Relaxed structures from a DFT study of an adlayer of atomic Cl on Ru(0001)

They can include metastable forms and reference structures, such as a clean host or a free molecule. Learned potentials proposed many of the starting structures, and made any amorphous part.

A slab (Cl6Ru64), relaxed in rev-vdW-DF2 with the first 32 atoms held:
70
Lattice="10.8425 0 0 -5.4212 9.3898 0 0 0 22.5" pbc="T T F"
Ru 0 1.565 6
Ru 2.711 1.565 6
Ru 5.421 1.565 6
Ru 8.132 1.565 6
Ru -1.355 3.912 6
Ru 1.355 3.912 6
Ru 4.066 3.912 6
Ru 6.777 3.912 6
Ru -2.711 6.26 6
Ru 0 6.26 6
Ru 2.711 6.26 6
Ru 5.421 6.26 6
Ru -4.066 8.607 6
Ru -1.355 8.607 6
Ru 1.355 8.607 6
Ru 4.066 8.607 6
Ru 1.355 0.783 8.138
Ru 4.066 0.783 8.138
Ru 6.777 0.783 8.138
Ru 9.487 0.783 8.138
Ru 0 3.13 8.138
Ru 2.711 3.13 8.138
Ru 5.421 3.13 8.138
Ru 8.132 3.13 8.138
Ru -1.355 5.477 8.138
Ru 1.355 5.477 8.138
Ru 4.066 5.477 8.138
Ru 6.777 5.477 8.138
Ru -2.711 7.825 8.138
Ru 0 7.825 8.138
Ru 2.711 7.825 8.138
Ru 5.421 7.825 8.138
Ru 0.016 1.573 10.276
Ru 2.718 1.564 10.271
Ru 5.421 1.558 10.287
Ru 8.129 1.566 10.264
Ru -1.346 3.907 10.251
Ru 1.365 3.913 10.287
Ru 4.061 3.914 10.276
Ru 6.78 3.902 10.268
Ru -2.694 6.268 10.276
Ru 0.008 6.259 10.271
Ru 2.71 6.253 10.287
Ru 5.418 6.261 10.264
Ru -4.057 8.602 10.251
Ru -1.345 8.608 10.287
Ru 1.35 8.609 10.276
Ru 4.069 8.597 10.268
Ru 1.357 0.749 12.318
Ru 4.059 0.807 12.339
Ru 6.809 0.778 12.335
Ru 9.469 0.777 12.295
Ru -0.018 3.143 12.332
Ru 2.716 3.092 12.345
Ru 5.436 3.147 12.315
Ru 8.159 3.139 12.315
Ru -1.354 5.444 12.318
Ru 1.348 5.502 12.339
Ru 4.098 5.473 12.335
Ru 6.758 5.471 12.295
Ru -2.728 7.838 12.332
Ru 0.005 7.787 12.345
Ru 2.726 7.842 12.315
Ru 5.448 7.834 12.315
Cl 8.184 0.152 14.282
Cl -1.391 3.845 14.28
Cl 5.474 4.847 14.282
Cl -4.102 8.541 14.28
Cl 3.503 2.009 14.384
Cl 0.793 6.704 14.384

A slab (Cl6Ru64), relaxed in rev-vdW-DF2 with the first 32 atoms held:
70
Lattice="10.8425 0 0 -5.4212 9.3898 0 0 0 22.5" pbc="T T F"
Ru 0 1.565 6
Ru 2.711 1.565 6
Ru 5.421 1.565 6
Ru 8.132 1.565 6
Ru -1.355 3.912 6
Ru 1.355 3.912 6
Ru 4.066 3.912 6
Ru 6.777 3.912 6
Ru -2.711 6.26 6
Ru 0 6.26 6
Ru 2.711 6.26 6
Ru 5.421 6.26 6
Ru -4.066 8.607 6
Ru -1.355 8.607 6
Ru 1.355 8.607 6
Ru 4.066 8.607 6
Ru 1.355 0.783 8.138
Ru 4.066 0.783 8.138
Ru 6.777 0.783 8.138
Ru 9.487 0.783 8.138
Ru 0 3.13 8.138
Ru 2.711 3.13 8.138
Ru 5.421 3.13 8.138
Ru 8.132 3.13 8.138
Ru -1.355 5.477 8.138
Ru 1.355 5.477 8.138
Ru 4.066 5.477 8.138
Ru 6.777 5.477 8.138
Ru -2.711 7.825 8.138
Ru 0 7.825 8.138
Ru 2.711 7.825 8.138
Ru 5.421 7.825 8.138
Ru -1.352 3.912 10.249
Ru 2.717 1.548 10.284
Ru 0.008 1.559 10.266
Ru 5.42 1.559 10.254
Ru 8.134 1.555 10.28
Ru 1.359 3.9 10.27
Ru 4.077 3.912 10.262
Ru 6.776 3.91 10.274
Ru -2.7 6.26 10.267
Ru -0.002 6.268 10.279
Ru 2.727 6.264 10.269
Ru 5.424 6.257 10.278
Ru -4.054 8.609 10.274
Ru -1.355 8.607 10.29
Ru 1.364 8.604 10.27
Ru 4.07 8.604 10.284
Ru 1.323 0.792 12.341
Ru 4.088 0.793 12.339
Ru 6.756 0.799 12.323
Ru 9.52 0.776 12.331
Ru -0.032 3.14 12.313
Ru 2.715 3.139 12.307
Ru 5.425 3.112 12.319
Ru 8.163 3.151 12.316
Ru 4.047 5.441 12.328
Ru -1.354 5.455 12.318
Ru 1.378 5.463 12.299
Ru 6.776 5.489 12.316
Ru -2.723 7.801 12.333
Ru 0.029 7.825 12.336
Ru 2.676 7.836 12.341
Ru 5.432 7.8 12.321
Cl 5.409 1.632 14.277
Cl -1.383 3.981 14.28
Cl 2.813 4.578 14.279
Cl -3.987 6.938 14.278
Cl -0.01 0.679 14.382
Cl 1.35 7.691 14.381

A slab (Cl8Ru64), relaxed in rev-vdW-DF2 with the first 32 atoms held:
72
Lattice="10.8425 0 0 -5.4212 9.3898 0 0 0 22.5" pbc="T T F"
Ru 0 1.565 6
Ru 2.711 1.565 6
Ru 5.421 1.565 6
Ru 8.132 1.565 6
Ru -1.355 3.912 6
Ru 1.355 3.912 6
Ru 4.066 3.912 6
Ru 6.777 3.912 6
Ru -2.711 6.26 6
Ru 0 6.26 6
Ru 2.711 6.26 6
Ru 5.421 6.26 6
Ru -4.066 8.607 6
Ru -1.355 8.607 6
Ru 1.355 8.607 6
Ru 4.066 8.607 6
Ru 1.355 0.783 8.138
Ru 4.066 0.783 8.138
Ru 6.777 0.783 8.138
Ru 9.487 0.783 8.138
Ru 0 3.13 8.138
Ru 2.711 3.13 8.138
Ru 5.421 3.13 8.138
Ru 8.132 3.13 8.138
Ru -1.355 5.477 8.138
Ru 1.355 5.477 8.138
Ru 4.066 5.477 8.138
Ru 6.777 5.477 8.138
Ru -2.711 7.825 8.138
Ru 0 7.825 8.138
Ru 2.711 7.825 8.138
Ru 5.421 7.825 8.138
Ru -0.007 1.566 10.268
Ru 2.729 1.572 10.281
Ru 5.421 1.553 10.267
Ru 8.132 1.56 10.271
Ru -1.356 3.9 10.267
Ru 1.356 3.908 10.271
Ru 4.058 3.913 10.268
Ru 6.795 3.92 10.281
Ru 2.71 6.248 10.267
Ru -2.718 6.261 10.268
Ru 0.019 6.267 10.281
Ru 5.422 6.255 10.271
Ru -4.067 8.595 10.267
Ru -1.355 8.603 10.271
Ru 1.348 8.608 10.268
Ru 4.084 8.614 10.281
Ru 1.328 0.765 12.289
Ru 6.783 0.787 12.31
Ru 0.006 3.135 12.31
Ru 5.395 3.113 12.289
Ru -1.382 5.46 12.289
Ru 4.072 5.482 12.31
Ru -2.704 7.83 12.31
Ru 2.684 7.808 12.29
Ru 4.082 0.767 12.353
Ru 9.481 0.797 12.364
Ru 2.704 3.145 12.366
Ru 8.147 3.114 12.352
Ru 1.371 5.463 12.351
Ru 6.771 5.492 12.365
Ru -0.006 7.839 12.363
Ru 5.437 7.81 12.352
Cl 0.238 0.136 14.328
Cl 4.302 2.483 14.327
Cl -2.473 4.833 14.328
Cl 1.596 7.177 14.329
Cl 7.847 1.39 14.355
Cl 1.073 3.733 14.354
Cl 5.138 6.084 14.354
Cl -1.637 8.43 14.355

A slab (Cl8Ru64), relaxed in rev-vdW-DF2 with the first 32 atoms held:
72
Lattice="10.8425 0 0 -5.4212 9.3898 0 0 0 22.5" pbc="T T F"
Ru 0 1.565 6
Ru 2.711 1.565 6
Ru 5.421 1.565 6
Ru 8.132 1.565 6
Ru -1.355 3.912 6
Ru 1.355 3.912 6
Ru 4.066 3.912 6
Ru 6.777 3.912 6
Ru -2.711 6.26 6
Ru 0 6.26 6
Ru 2.711 6.26 6
Ru 5.421 6.26 6
Ru -4.066 8.607 6
Ru -1.355 8.607 6
Ru 1.355 8.607 6
Ru 4.066 8.607 6
Ru 1.355 0.783 8.138
Ru 4.066 0.783 8.138
Ru 6.777 0.783 8.138
Ru 9.487 0.783 8.138
Ru 0 3.13 8.138
Ru 2.711 3.13 8.138
Ru 5.421 3.13 8.138
Ru 8.132 3.13 8.138
Ru -1.355 5.477 8.138
Ru 1.355 5.477 8.138
Ru 4.066 5.477 8.138
Ru 6.777 5.477 8.138
Ru -2.711 7.825 8.138
Ru 0 7.825 8.138
Ru 2.711 7.825 8.138
Ru 5.421 7.825 8.138
Ru 0.002 1.568 10.272
Ru 2.717 1.56 10.27
Ru 5.42 1.558 10.265
Ru 8.129 1.561 10.268
Ru -1.356 3.906 10.265
Ru 1.353 3.908 10.268
Ru 4.068 3.916 10.272
Ru 6.783 3.908 10.27
Ru -2.708 6.263 10.272
Ru 0.006 6.255 10.27
Ru 2.71 6.253 10.265
Ru 5.418 6.256 10.268
Ru -4.067 8.601 10.265
Ru -1.358 8.603 10.268
Ru 1.358 8.611 10.272
Ru 4.072 8.603 10.27
Ru 1.344 0.74 12.318
Ru 4.082 0.805 12.324
Ru 6.801 0.784 12.33
Ru 9.448 0.788 12.326
Ru 0.025 3.132 12.33
Ru 2.671 3.136 12.326
Ru 5.41 3.088 12.318
Ru 8.148 3.152 12.324
Ru -1.367 5.435 12.318
Ru 1.371 5.5 12.324
Ru 4.091 5.479 12.33
Ru 6.737 5.483 12.326
Ru -2.686 7.827 12.33
Ru -0.039 7.831 12.326
Ru 2.699 7.783 12.318
Ru 5.437 7.847 12.324
Cl 8.079 0.733 14.379
Cl 4.644 1.974 14.371
Cl 1.302 3.08 14.379
Cl -2.132 4.321 14.371
Cl 5.368 5.428 14.379
Cl 1.934 6.669 14.371
Cl -1.408 7.775 14.379
Cl -4.843 9.016 14.371

A slab (Cl8Ru64), relaxed in rev-vdW-DF2 with the first 32 atoms held:
72
Lattice="10.8425 0 0 -5.4212 9.3898 0 0 0 22.5" pbc="T T F"
Ru 0 1.565 6
Ru 2.711 1.565 6
Ru 5.421 1.565 6
Ru 8.132 1.565 6
Ru -1.355 3.912 6
Ru 1.355 3.912 6
Ru 4.066 3.912 6
Ru 6.777 3.912 6
Ru -2.711 6.26 6
Ru 0 6.26 6
Ru 2.711 6.26 6
Ru 5.421 6.26 6
Ru -4.066 8.607 6
Ru -1.355 8.607 6
Ru 1.355 8.607 6
Ru 4.066 8.607 6
Ru 1.355 0.783 8.138
Ru 4.066 0.783 8.138
Ru 6.777 0.783 8.138
Ru 9.487 0.783 8.138
Ru 0 3.13 8.138
Ru 2.711 3.13 8.138
Ru 5.421 3.13 8.138
Ru 8.132 3.13 8.138
Ru -1.355 5.477 8.138
Ru 1.355 5.477 8.138
Ru 4.066 5.477 8.138
Ru 6.777 5.477 8.138
Ru -2.711 7.825 8.138
Ru 0 7.825 8.138
Ru 2.711 7.825 8.138
Ru 5.421 7.825 8.138
Ru -0.007 1.566 10.269
Ru 2.729 1.573 10.281
Ru 5.421 1.553 10.267
Ru 8.132 1.561 10.272
Ru -1.356 3.9 10.267
Ru 1.355 3.908 10.272
Ru 4.059 3.913 10.269
Ru 6.795 3.92 10.281
Ru 2.71 6.248 10.267
Ru -2.718 6.261 10.269
Ru 0.019 6.267 10.281
Ru 5.421 6.256 10.272
Ru -4.066 8.595 10.267
Ru -1.356 8.603 10.272
Ru 1.348 8.608 10.269
Ru 4.085 8.615 10.281
Ru 1.329 0.764 12.289
Ru 6.783 0.787 12.31
Ru 0.007 3.134 12.31
Ru 5.395 3.111 12.289
Ru -1.382 5.459 12.289
Ru 4.073 5.482 12.31
Ru -2.704 7.829 12.31
Ru 2.684 7.807 12.289
Ru 4.081 0.767 12.351
Ru 9.481 0.797 12.364
Ru 2.705 3.145 12.365
Ru 8.147 3.114 12.351
Ru 1.371 5.462 12.351
Ru 6.771 5.492 12.365
Ru -0.006 7.839 12.364
Ru 5.436 7.809 12.351
Cl 0.239 0.134 14.328
Cl 4.305 2.483 14.329
Cl -2.471 4.83 14.329
Cl 1.594 7.176 14.328
Cl 7.851 1.386 14.355
Cl 1.074 3.732 14.355
Cl 5.141 6.08 14.354
Cl -1.636 8.429 14.354

A slab (Cl9Ru64), relaxed in rev-vdW-DF2 with the first 32 atoms held:
73
Lattice="10.8425 0 0 -5.4212 9.3898 0 0 0 22.5" pbc="T T F"
Ru 0 1.565 6
Ru 2.711 1.565 6
Ru 5.421 1.565 6
Ru 8.132 1.565 6
Ru -1.355 3.912 6
Ru 1.355 3.912 6
Ru 4.066 3.912 6
Ru 6.777 3.912 6
Ru -2.711 6.26 6
Ru 0 6.26 6
Ru 2.711 6.26 6
Ru 5.421 6.26 6
Ru -4.066 8.607 6
Ru -1.355 8.607 6
Ru 1.355 8.607 6
Ru 4.066 8.607 6
Ru 1.355 0.783 8.138
Ru 4.066 0.783 8.138
Ru 6.777 0.783 8.138
Ru 9.487 0.783 8.138
Ru 0 3.13 8.138
Ru 2.711 3.13 8.138
Ru 5.421 3.13 8.138
Ru 8.132 3.13 8.138
Ru -1.355 5.477 8.138
Ru 1.355 5.477 8.138
Ru 4.066 5.477 8.138
Ru 6.777 5.477 8.138
Ru -2.711 7.825 8.138
Ru 0 7.825 8.138
Ru 2.711 7.825 8.138
Ru 5.421 7.825 8.138
Ru 0.002 1.552 10.269
Ru 2.713 1.553 10.268
Ru 5.437 1.556 10.257
Ru 8.124 1.555 10.256
Ru -1.363 3.916 10.268
Ru 1.358 3.911 10.257
Ru 4.077 3.917 10.268
Ru 6.778 3.903 10.256
Ru -2.694 6.25 10.284
Ru -0.007 6.265 10.268
Ru 2.723 6.265 10.269
Ru 5.41 6.251 10.288
Ru -4.064 8.622 10.288
Ru -1.346 8.611 10.256
Ru 1.36 8.619 10.256
Ru 4.064 8.609 10.257
Ru 4.05 0.784 12.298
Ru 6.78 0.78 12.347
Ru 9.5 0.78 12.3
Ru 0.027 3.147 12.3
Ru 2.689 3.143 12.306
Ru 5.412 3.143 12.298
Ru 8.14 3.141 12.3
Ru 1.354 5.446 12.3
Ru 6.78 5.482 12.307
Ru -2.713 7.82 12.307
Ru -0.005 7.812 12.3
Ru 2.719 7.815 12.3
Ru 5.429 7.821 12.313
Ru -1.336 5.466 12.439
Ru 1.359 0.8 12.456
Ru 4.052 5.465 12.456
Cl 1.357 3.911 14.28
Cl -4.063 7.04 14.264
Cl -0.303 0.759 14.408
Cl 3.018 0.76 14.409
Cl -2.205 4.043 14.408
Cl 4.918 4.048 14.409
Cl -0.539 6.928 14.408
Cl 3.257 6.925 14.408
Cl 6.78 0.776 14.64

A slab (Cl9Ru64), relaxed in rev-vdW-DF2 with the first 32 atoms held:
73
Lattice="10.8425 0 0 -5.4212 9.3898 0 0 0 22.5" pbc="T T F"
Ru 0 1.565 6
Ru 2.711 1.565 6
Ru 5.421 1.565 6
Ru 8.132 1.565 6
Ru -1.355 3.912 6
Ru 1.355 3.912 6
Ru 4.066 3.912 6
Ru 6.777 3.912 6
Ru -2.711 6.26 6
Ru 0 6.26 6
Ru 2.711 6.26 6
Ru 5.421 6.26 6
Ru -4.066 8.607 6
Ru -1.355 8.607 6
Ru 1.355 8.607 6
Ru 4.066 8.607 6
Ru 1.355 0.783 8.138
Ru 4.066 0.783 8.138
Ru 6.777 0.783 8.138
Ru 9.487 0.783 8.138
Ru 0 3.13 8.138
Ru 2.711 3.13 8.138
Ru 5.421 3.13 8.138
Ru 8.132 3.13 8.138
Ru -1.355 5.477 8.138
Ru 1.355 5.477 8.138
Ru 4.066 5.477 8.138
Ru 6.777 5.477 8.138
Ru -2.711 7.825 8.138
Ru 0 7.825 8.138
Ru 2.711 7.825 8.138
Ru 5.421 7.825 8.138
Ru 0.002 1.552 10.269
Ru 2.712 1.553 10.268
Ru 5.437 1.556 10.258
Ru 8.124 1.555 10.256
Ru -1.363 3.916 10.268
Ru 1.358 3.911 10.257
Ru 4.077 3.917 10.268
Ru 6.777 3.903 10.257
Ru -2.694 6.25 10.284
Ru -0.007 6.265 10.268
Ru 2.723 6.265 10.269
Ru 5.41 6.251 10.288
Ru -4.064 8.621 10.288
Ru -1.346 8.611 10.257
Ru 1.359 8.619 10.256
Ru 4.064 8.609 10.257
Ru 4.05 0.784 12.298
Ru 6.78 0.78 12.348
Ru 9.501 0.78 12.301
Ru 0.027 3.146 12.3
Ru 2.688 3.142 12.306
Ru 5.412 3.143 12.298
Ru 8.14 3.141 12.301
Ru 1.354 5.446 12.3
Ru 6.779 5.482 12.307
Ru -2.713 7.819 12.307
Ru -0.006 7.812 12.301
Ru 2.719 7.814 12.301
Ru 5.428 7.821 12.313
Ru -1.337 5.466 12.438
Ru 1.359 0.8 12.457
Ru 4.052 5.465 12.457
Cl 1.358 3.912 14.28
Cl -4.063 7.04 14.265
Cl -0.302 0.759 14.408
Cl 3.016 0.76 14.409
Cl -2.204 4.043 14.409
Cl 4.917 4.051 14.409
Cl -0.541 6.927 14.408
Cl 3.257 6.925 14.408
Cl 6.779 0.781 14.642

A slab (Cl9Ru64), relaxed in rev-vdW-DF2 with the first 32 atoms held:
73
Lattice="10.8425 0 0 -5.4212 9.3898 0 0 0 22.5" pbc="T T F"
Ru 0 1.565 6
Ru 2.711 1.565 6
Ru 5.421 1.565 6
Ru 8.132 1.565 6
Ru -1.355 3.912 6
Ru 1.355 3.912 6
Ru 4.066 3.912 6
Ru 6.777 3.912 6
Ru -2.711 6.26 6
Ru 0 6.26 6
Ru 2.711 6.26 6
Ru 5.421 6.26 6
Ru -4.066 8.607 6
Ru -1.355 8.607 6
Ru 1.355 8.607 6
Ru 4.066 8.607 6
Ru 1.355 0.783 8.138
Ru 4.066 0.783 8.138
Ru 6.777 0.783 8.138
Ru 9.487 0.783 8.138
Ru 0 3.13 8.138
Ru 2.711 3.13 8.138
Ru 5.421 3.13 8.138
Ru 8.132 3.13 8.138
Ru -1.355 5.477 8.138
Ru 1.355 5.477 8.138
Ru 4.066 5.477 8.138
Ru 6.777 5.477 8.138
Ru -2.711 7.825 8.138
Ru 0 7.825 8.138
Ru 2.711 7.825 8.138
Ru 5.421 7.825 8.138
Ru 0.002 1.553 10.268
Ru 2.726 1.556 10.257
Ru 5.413 1.556 10.256
Ru 8.134 1.552 10.269
Ru -1.353 3.911 10.257
Ru 1.366 3.917 10.267
Ru 4.067 3.903 10.257
Ru 6.769 3.916 10.268
Ru -2.718 6.265 10.268
Ru 0.013 6.265 10.269
Ru 2.7 6.252 10.288
Ru 5.438 6.25 10.284
Ru -4.057 8.611 10.256
Ru -1.351 8.62 10.255
Ru 1.353 8.609 10.257
Ru 4.068 8.621 10.288
Ru 1.339 0.784 12.298
Ru 4.069 0.78 12.347
Ru 6.79 0.781 12.301
Ru -0.022 3.143 12.306
Ru 2.701 3.143 12.298
Ru 5.43 3.141 12.301
Ru 8.159 3.147 12.3
Ru -1.357 5.446 12.3
Ru 4.069 5.483 12.307
Ru -2.716 7.812 12.3
Ru 0.009 7.815 12.3
Ru 2.718 7.821 12.313
Ru 5.419 7.82 12.306
Ru 6.795 5.467 12.439
Ru 9.491 0.801 12.457
Ru 1.342 5.466 12.457
Cl -1.351 3.915 14.28
Cl 4.072 7.043 14.264
Cl 0.305 0.763 14.409
Cl 7.828 0.768 14.408
Cl 5.927 4.046 14.408
Cl 2.21 4.052 14.409
Cl -3.248 6.928 14.408
Cl 0.556 6.93 14.407
Cl 4.069 0.783 14.64

A slab (Cl9Ru64), relaxed in rev-vdW-DF2 with the first 32 atoms held:
73
Lattice="10.8425 0 0 -5.4212 9.3898 0 0 0 22.5" pbc="T T F"
Ru 0 1.565 6
Ru 2.711 1.565 6
Ru 5.421 1.565 6
Ru 8.132 1.565 6
Ru -1.355 3.912 6
Ru 1.355 3.912 6
Ru 4.066 3.912 6
Ru 6.777 3.912 6
Ru -2.711 6.26 6
Ru 0 6.26 6
Ru 2.711 6.26 6
Ru 5.421 6.26 6
Ru -4.066 8.607 6
Ru -1.355 8.607 6
Ru 1.355 8.607 6
Ru 4.066 8.607 6
Ru 1.355 0.783 8.138
Ru 4.066 0.783 8.138
Ru 6.777 0.783 8.138
Ru 9.487 0.783 8.138
Ru 0 3.13 8.138
Ru 2.711 3.13 8.138
Ru 5.421 3.13 8.138
Ru 8.132 3.13 8.138
Ru -1.355 5.477 8.138
Ru 1.355 5.477 8.138
Ru 4.066 5.477 8.138
Ru 6.777 5.477 8.138
Ru -2.711 7.825 8.138
Ru 0 7.825 8.138
Ru 2.711 7.825 8.138
Ru 5.421 7.825 8.138
Ru -0.003 1.568 10.276
Ru 2.725 1.562 10.275
Ru 5.416 1.564 10.277
Ru 8.143 1.567 10.273
Ru -1.353 3.913 10.284
Ru 1.35 3.896 10.294
Ru 4.07 3.908 10.261
Ru 6.786 3.897 10.294
Ru -0.006 6.25 10.272
Ru -2.697 6.251 10.272
Ru 2.716 6.266 10.256
Ru 5.423 6.266 10.258
Ru -4.07 8.604 10.262
Ru -1.353 8.618 10.27
Ru 1.366 8.605 10.263
Ru 4.069 8.617 10.264
Ru 9.486 0.73 12.346
Ru 1.359 0.79 12.298
Ru 6.776 0.789 12.298
Ru 2.726 3.13 12.35
Ru 1.389 5.524 12.316
Ru 4.067 5.47 12.282
Ru 6.751 5.524 12.318
Ru -2.696 7.832 12.295
Ru -0.007 7.835 12.295
Ru 2.709 7.792 12.317
Ru 5.428 7.797 12.32
Ru 4.066 0.781 12.377
Ru 0.007 3.109 12.378
Ru 5.415 3.131 12.37
Ru 8.131 3.108 12.365
Ru -1.353 5.512 12.377
Cl -1.356 7.144 14.245
Cl 1.334 2.176 14.263
Cl 6.796 2.172 14.263
Cl -1.351 3.952 14.289
Cl 4.077 4.114 14.287
Cl 1.915 6.705 14.373
Cl 6.22 6.707 14.373
Cl 9.492 0.277 14.612
Cl 4.065 0.747 14.685

A slab (Cl11Ru64), relaxed in rev-vdW-DF2 with the first 32 atoms held:
75
Lattice="10.8425 0 0 -5.4212 9.3898 0 0 0 22.5" pbc="T T F"
Ru 0 1.565 6
Ru 2.711 1.565 6
Ru 5.421 1.565 6
Ru 8.132 1.565 6
Ru -1.355 3.912 6
Ru 1.355 3.912 6
Ru 4.066 3.912 6
Ru 6.777 3.912 6
Ru -2.711 6.26 6
Ru 0 6.26 6
Ru 2.711 6.26 6
Ru 5.421 6.26 6
Ru -4.066 8.607 6
Ru -1.355 8.607 6
Ru 1.355 8.607 6
Ru 4.066 8.607 6
Ru 1.355 0.783 8.138
Ru 4.066 0.783 8.138
Ru 6.777 0.783 8.138
Ru 9.487 0.783 8.138
Ru 0 3.13 8.138
Ru 2.711 3.13 8.138
Ru 5.421 3.13 8.138
Ru 8.132 3.13 8.138
Ru -1.355 5.477 8.138
Ru 1.355 5.477 8.138
Ru 4.066 5.477 8.138
Ru 6.777 5.477 8.138
Ru -2.711 7.825 8.138
Ru 0 7.825 8.138
Ru 2.711 7.825 8.138
Ru 5.421 7.825 8.138
Ru 1.359 3.91 10.247
Ru 0.006 1.559 10.265
Ru 2.711 1.56 10.264
Ru 5.421 1.565 10.288
Ru 8.139 1.567 10.286
Ru -1.356 3.915 10.269
Ru 4.07 3.915 10.264
Ru 6.779 3.907 10.277
Ru -2.707 6.258 10.284
Ru -0.002 6.259 10.269
Ru 2.719 6.257 10.265
Ru 5.425 6.26 10.284
Ru -4.064 8.604 10.284
Ru -1.349 8.608 10.277
Ru 1.357 8.6 10.286
Ru 4.067 8.607 10.273
Ru 4.052 0.809 12.345
Ru 9.502 0.802 12.338
Ru 0.009 3.136 12.286
Ru 2.713 3.129 12.287
Ru 5.391 3.129 12.345
Ru 1.355 5.467 12.286
Ru 6.777 5.484 12.346
Ru -2.716 7.821 12.346
Ru 2.701 7.802 12.338
Ru 1.356 0.798 12.375
Ru 6.782 0.779 12.382
Ru 8.171 3.122 12.364
Ru -1.341 5.469 12.38
Ru 4.053 5.469 12.375
Ru 0.026 7.794 12.364
Ru 5.431 7.819 12.364
Cl -1.199 2.44 14.225
Cl 3.908 2.439 14.228
Cl 6.779 3.882 14.2
Cl 1.353 6.86 14.225
Cl -1.328 8.62 14.2
Cl 4.049 8.617 14.209
Cl -4.065 7.042 14.257
Cl 1.354 0.831 14.695
Cl 6.78 0.78 14.705
Cl -1.319 5.457 14.698
Cl 4.023 5.454 14.695

A slab (Cl11Ru64), relaxed in rev-vdW-DF2 with the first 32 atoms held:
75
Lattice="10.8425 0 0 -5.4212 9.3898 0 0 0 22.5" pbc="T T F"
Ru 0 1.565 6
Ru 2.711 1.565 6
Ru 5.421 1.565 6
Ru 8.132 1.565 6
Ru -1.355 3.912 6
Ru 1.355 3.912 6
Ru 4.066 3.912 6
Ru 6.777 3.912 6
Ru -2.711 6.26 6
Ru 0 6.26 6
Ru 2.711 6.26 6
Ru 5.421 6.26 6
Ru -4.066 8.607 6
Ru -1.355 8.607 6
Ru 1.355 8.607 6
Ru 4.066 8.607 6
Ru 1.355 0.783 8.138
Ru 4.066 0.783 8.138
Ru 6.777 0.783 8.138
Ru 9.487 0.783 8.138
Ru 0 3.13 8.138
Ru 2.711 3.13 8.138
Ru 5.421 3.13 8.138
Ru 8.132 3.13 8.138
Ru -1.355 5.477 8.138
Ru 1.355 5.477 8.138
Ru 4.066 5.477 8.138
Ru 6.777 5.477 8.138
Ru -2.711 7.825 8.138
Ru 0 7.825 8.138
Ru 2.711 7.825 8.138
Ru 5.421 7.825 8.138
Ru 0.001 1.565 10.29
Ru 2.712 1.565 10.282
Ru 5.427 1.567 10.281
Ru 8.136 1.563 10.288
Ru -1.351 3.914 10.254
Ru 1.357 3.906 10.282
Ru 4.069 3.911 10.273
Ru 6.777 3.907 10.281
Ru -2.71 6.257 10.261
Ru 0.007 6.256 10.261
Ru 2.717 6.262 10.282
Ru 5.422 6.259 10.282
Ru -4.062 8.605 10.256
Ru -1.353 8.609 10.261
Ru 1.356 8.603 10.254
Ru 4.067 8.606 10.29
Ru 1.36 0.76 12.349
Ru 6.77 0.761 12.344
Ru 2.704 3.125 12.344
Ru 8.147 3.145 12.344
Ru -1.353 5.5 12.288
Ru 4.067 5.486 12.344
Ru -2.689 7.812 12.291
Ru -0.019 7.811 12.288
Ru 5.444 7.831 12.349
Ru 4.069 0.761 12.375
Ru 9.488 0.782 12.39
Ru -0.009 3.144 12.367
Ru 5.437 3.12 12.362
Ru 1.341 5.485 12.378
Ru 6.796 5.485 12.375
Ru 2.694 7.825 12.367
Cl 1.329 2.331 14.233
Cl 6.801 2.333 14.233
Cl 4.068 3.911 14.213
Cl -1.351 4.1 14.21
Cl 4.067 7.072 14.233
Cl -3.896 8.508 14.214
Cl 1.194 8.508 14.21
Cl 4.069 0.752 14.701
Cl 9.485 0.783 14.71
Cl 1.335 5.489 14.703
Cl 6.805 5.489 14.701

A slab (Cl11Ru64), relaxed in rev-vdW-DF2 with the first 32 atoms held:
75
Lattice="10.8425 0 0 -5.4212 9.3898 0 0 0 22.5" pbc="T T F"
Ru 0 1.565 6
Ru 2.711 1.565 6
Ru 5.421 1.565 6
Ru 8.132 1.565 6
Ru -1.355 3.912 6
Ru 1.355 3.912 6
Ru 4.066 3.912 6
Ru 6.777 3.912 6
Ru -2.711 6.26 6
Ru 0 6.26 6
Ru 2.711 6.26 6
Ru 5.421 6.26 6
Ru -4.066 8.607 6
Ru -1.355 8.607 6
Ru 1.355 8.607 6
Ru 4.066 8.607 6
Ru 1.355 0.783 8.138
Ru 4.066 0.783 8.138
Ru 6.777 0.783 8.138
Ru 9.487 0.783 8.138
Ru 0 3.13 8.138
Ru 2.711 3.13 8.138
Ru 5.421 3.13 8.138
Ru 8.132 3.13 8.138
Ru -1.355 5.477 8.138
Ru 1.355 5.477 8.138
Ru 4.066 5.477 8.138
Ru 6.777 5.477 8.138
Ru -2.711 7.825 8.138
Ru 0 7.825 8.138
Ru 2.711 7.825 8.138
Ru 5.421 7.825 8.138
Ru 0.001 1.567 10.278
Ru 2.716 1.566 10.281
Ru 5.423 1.564 10.279
Ru 8.137 1.571 10.28
Ru -1.354 3.901 10.268
Ru 1.362 3.909 10.262
Ru 4.067 3.907 10.281
Ru 6.779 3.909 10.262
Ru -2.715 6.262 10.268
Ru 0.01 6.264 10.268
Ru 2.709 6.258 10.278
Ru 5.429 6.261 10.279
Ru -4.064 8.6 10.279
Ru -1.351 8.606 10.262
Ru 1.353 8.6 10.28
Ru 4.068 8.606 10.281
Ru 4.069 0.778 12.33
Ru 9.488 0.786 12.333
Ru -0.005 3.14 12.332
Ru 5.426 3.129 12.33
Ru -1.353 5.476 12.294
Ru 1.344 5.476 12.332
Ru 6.789 5.477 12.331
Ru -2.704 7.813 12.331
Ru 2.708 7.821 12.333
Ru 1.356 0.779 12.376
Ru 6.781 0.78 12.376
Ru 2.72 3.124 12.356
Ru 8.151 3.136 12.357
Ru 4.069 5.478 12.376
Ru 0.004 7.805 12.357
Ru 5.436 7.816 12.357
Cl 4.073 2.343 14.235
Cl 1.324 3.93 14.237
Cl 6.831 3.939 14.241
Cl -1.351 8.547 14.241
Cl 4.067 8.606 14.212
Cl -1.352 2.399 14.275
Cl -4.029 7.021 14.273
Cl 1.312 7.014 14.276
Cl 1.362 0.783 14.696
Cl 6.776 0.783 14.697
Cl 4.069 5.472 14.696
